Relaxed crystal structures

ZrMoP (P-62m), relaxed in PBE:
{"group": "P-62m", "cell": {"a": 6.946, "c": 3.455}, "sites": [["Zr", "3f", 0.4044, 0, 0], ["Mo", "3g", 0.7486, 0, 0.5], ["P", "1a", 0, 0, 0], ["P", "2d", "1/3", "2/3", 0.5]]}

Zr3Mo3Si2P (P-62m), relaxed in PBE:
{"group": "P-62m", "cell": {"a": 7.061, "c": 3.46}, "sites": [["Zr", "3f", 0.4001, 0, 0], ["Mo", "3g", 0.7497, 0, 0.5], ["P", "1a", 0, 0, 0], ["Si", "2d", "1/3", "2/3", 0.5]]}

Zr3Mo3SiP2 (P-62m), relaxed in r2SCAN:
{"group": "P-62m", "cell": {"a": 6.95, "c": 3.494}, "sites": [["Zr", "3f", 0.4065, 0, 0], ["Mo", "3g", 0.744, 0, 0.5], ["Si", "1a", 0, 0, 0], ["P", "2d", "1/3", "2/3", 0.5]]}

ZrReSi (P-62m), relaxed in PBE:
{"group": "P-62m", "cell": {"a": 6.993, "c": 3.437}, "sites": [["Zr", "3f", 0.4039, 0, 0], ["Re", "3g", 0.7459, 0, 0.5], ["Si", "1a", 0, 0, 0], ["Si", "2d", "1/3", "2/3", 0.5]]}

Zr3Mo3As2P (P-62m), relaxed in PBE:
{"group": "P-62m", "cell": {"a": 7.088, "c": 3.474}, "sites": [["Zr", "3f", 0.3966, 0, 0], ["Mo", "3g", 0.7531, 0, 0.5], ["P", "1a", 0, 0, 0], ["As", "2d", "1/3", "2/3", 0.5]]}

Zr3Mo3P2S (P-62m), relaxed in PBE:
{"group": "P-62m", "cell": {"a": 6.944, "c": 3.43}, "sites": [["Zr", "3f", 0.4049, 0, 0], ["Mo", "3g", 0.7504, 0, 0.5], ["S", "1a", 0, 0, 0], ["P", "2d", "1/3", "2/3", 0.5]]}

Zr3Mo3GeP2 (P-62m), relaxed in r2SCAN:
{"group": "P-62m", "cell": {"a": 6.971, "c": 3.532}, "sites": [["Zr", "3f", 0.4078, 0, 0], ["Mo", "3g", 0.739, 0, 0.5], ["Ge", "1a", 0, 0, 0], ["P", "2d", "1/3", "2/3", 0.5]]}

Zr3Mo3BP2 (P-62m), relaxed in r2SCAN:
{"group": "P-62m", "cell": {"a": 6.826, "c": 3.443}, "sites": [["Zr", "3f", 0.3892, 0, 0], ["Mo", "3g", 0.7585, 0, 0.5], ["B", "1a", 0, 0, 0], ["P", "2d", "1/3", "2/3", 0.5]]}
